Relaxed surfaces of Bi2Se3O9 (P21/c)

Miller indices refer to the conventional cell with roughly a = 13.5 Å, b = 4.7 Å, c = 15.3 Å, beta = 117.8°. A slab's termination, or an adsorbate's site, needn't be the most stable one. Unless it was free, the lattice is the bulk crystal's, which may come from another functional.

A (10-1) slab (8 Bi, 36 O and 12 Se atoms), relaxed in r2SCAN:
56
Lattice="4.7352 0 0 0 15.0636 0 0 0 26.6127" pbc="T T F"
O 2.259 6.141 7.154
Se 2.844 4.654 7.683
O 4.493 4.89 7.952
O 4.14 13.009 8.032
Se 0.794 12.082 8.099
Bi 0.83 6.64 8.944
O 0.318 10.647 8.873
Se 0.617 2.038 9.345
O 2.182 4.838 9.307
O 0.918 0.367 9.479
O 3.65 2.021 9.49
O 1.584 12.722 9.532
O 2.967 7.694 9.572
Bi 3.059 14.364 9.709
O 4.723 5.647 10.832
O 0.98 2.628 10.925
O 3.252 10.009 10.964
Se 2.838 8.344 11.125
Bi 0.608 10.904 11.113
O 1.126 8.543 11.179
O 3.922 12.819 11.301
Bi 3.02 3.638 11.363
O 2.528 14.78 11.908
O 2.184 5.57 12.286
Se 0.528 5.893 12.447
Se 3.32 13.547 12.785
O 4.675 4.428 13.082
O 2.05 12.49 13.171
O 2.686 2.574 13.442
O 0.061 10.636 13.53
Se 1.415 1.517 13.828
Se 4.207 9.171 14.165
O 2.551 9.493 14.327
O 2.207 0.284 14.705
Bi 1.715 11.426 15.249
O 0.813 2.244 15.312
O 3.609 6.521 15.433
Bi 4.127 4.16 15.5
Se 1.898 6.72 15.488
O 1.483 5.054 15.649
O 3.756 12.435 15.688
O 0.013 9.416 15.781
Bi 1.676 0.699 16.904
O 1.768 7.37 17.041
O 3.151 2.342 17.081
O 1.086 13.043 17.123
O 3.817 14.697 17.134
O 2.553 10.226 17.306
Se 4.118 13.026 17.267
O 4.417 4.417 17.74
Bi 3.906 8.424 17.669
Se 3.942 2.982 18.514
O 0.596 2.055 18.581
O 0.242 10.173 18.66
Se 1.891 10.409 18.93
O 2.476 8.923 19.458
